Relaxed crystal structures

CdSeO3 (P21/c), relaxed in r2SCAN:
{"group": "P2_1/c", "cell": {"a": 5.741, "b": 12.959, "c": 8.668, "beta": 101.63}, "sites": [["Cd", "4e", 0.1185, 0.2453, 0.1512], ["Cd", "4e", 0.3162, 0.5768, 0.1102], ["Se", "4e", 0.0823, 0.5246, 0.7333], ["Se", "4e", 0.4751, 0.6698, 0.515], ["O", "4e", 0.0401, 0.5955, 0.273], ["O", "4e", 0.0965, 0.0784, 0.6522], ["O", "4e", 0.2621, 0.736, 0.9923], ["O", "4e", 0.2695, 0.2373, 0.9168], ["O", "4e", 0.3412, 0.5182, 0.867], ["O", "4e", 0.4667, 0.1528, 0.1682]]}

CdS2O7 (P21/c), relaxed in r2SCAN:
{"group": "P2_1/c", "cell": {"a": 7.368, "b": 11.006, "c": 8.512, "beta": 106.17}, "sites": [["Cd", "4e", 0.2304, 0.6015, 0.7624], ["S", "4e", 0.4523, 0.6403, 0.2011], ["S", "4e", 0.1248, 0.6024, 0.3164], ["O", "4e", 0.3496, 0.5807, 0.33], ["O", "4e", 0.3351, 0.6078, 0.04], ["O", "4e", 0.4656, 0.7696, 0.2348], ["O", "4e", 0.6345, 0.5809, 0.2501], ["O", "4e", 0.074, 0.7188, 0.2368], ["O", "4e", 0.029, 0.501, 0.2196], ["O", "4e", 0.1254, 0.5989, 0.4855]]}

CdS2O7 (P212121), relaxed in r2SCAN:
{"group": "P2_12_12_1", "cell": {"a": 8.524, "b": 8.288, "c": 8.275}, "sites": [["Cd", "4a", 0.0391, 0.0055, -0.0108], ["S", "4a", 0.3621, 0.4013, 0.399], ["S", "4a", 0.5691, 0.597, 0.5919], ["O", "4a", 0.4658, 0.4319, 0.5625], ["O", "4a", 0.215, 0.485, 0.4242], ["O", "4a", 0.3482, 0.2275, 0.3996], ["O", "4a", 0.4533, 0.4679, 0.2676], ["O", "4a", 0.705, 0.5832, 0.4891], ["O", "4a", 0.6036, 0.5853, 0.7621], ["O", "4a", 0.4649, 0.7275, 0.5476]]}

CdS2O7 (Pa-3), no spin, relaxed in r2SCAN:
{"group": "Pa-3", "cell": {"a": 8.595}, "sites": [["Cd", "4a", 0, 0, 0], ["S", "8c", 0.3927, 0.3927, 0.3927], ["O", "4b", 0.5, 0.5, 0.5], ["O", "24d", 0.2405, 0.3996, 0.4634]]}

CdS2O7 (P21/c), relaxed in r2SCAN:
{"group": "P2_1/c", "cell": {"a": 7.423, "b": 8.846, "c": 9.939, "beta": 111.02}, "sites": [["Cd", "4e", 0.246, 0.0089, 0.2605], ["S", "4e", 0.0787, 0.2578, 0.4629], ["S", "4e", 0.6809, 0.2068, 0.4314], ["O", "4e", 0.8839, 0.1539, 0.4138], ["O", "4e", 0.1235, 0.291, 0.6143], ["O", "4e", 0.0362, 0.3894, 0.3702], ["O", "4e", 0.2138, 0.1535, 0.4383], ["O", "4e", 0.6524, 0.3641, 0.3884], ["O", "4e", 0.7079, 0.1864, 0.5821], ["O", "4e", 0.5503, 0.1014, 0.3335]]}

CdS2O7 (P-1), relaxed in r2SCAN:
{"group": "P-1", "cell": {"a": 7.416, "b": 8.337, "c": 10.702, "alpha": 88.41, "beta": 89.25, "gamma": 76.31}, "sites": [["Cd", "2i", 0.2217, 0.2408, 0.4069], ["Cd", "2i", 0.2329, 0.7322, 0.1039], ["S", "2i", 0.1105, 0.1799, 0.1097], ["S", "2i", 0.1713, 0.6525, 0.4267], ["S", "2i", 0.4423, 0.2986, 0.1324], ["S", "2i", 0.4451, 0.8271, 0.3521], ["O", "2i", 0.0281, 0.2714, 0.9992], ["O", "2i", 0.0473, 0.7802, 0.4963], ["O", "2i", 0.0607, 0.2714, 0.2234], ["O", "2i", 0.097, 0.0102, 0.117], ["O", "2i", 0.1315, 0.6555, 0.2945], ["O", "2i", 0.201, 0.4904, 0.4869], ["O", "2i", 0.294, 0.973, 0.3584], ["O", "2i", 0.3351, 0.1584, 0.0902], ["O", "2i", 0.3407, 0.4527, 0.076], ["O", "2i", 0.3752, 0.7668, 0.9204], ["O", "2i", 0.3776, 0.6882, 0.4403], ["O", "2i", 0.386, 0.1612, 0.5875], ["O", "2i", 0.4428, 0.2935, 0.2681], ["O", "2i", 0.4736, 0.7596, 0.2279]]}
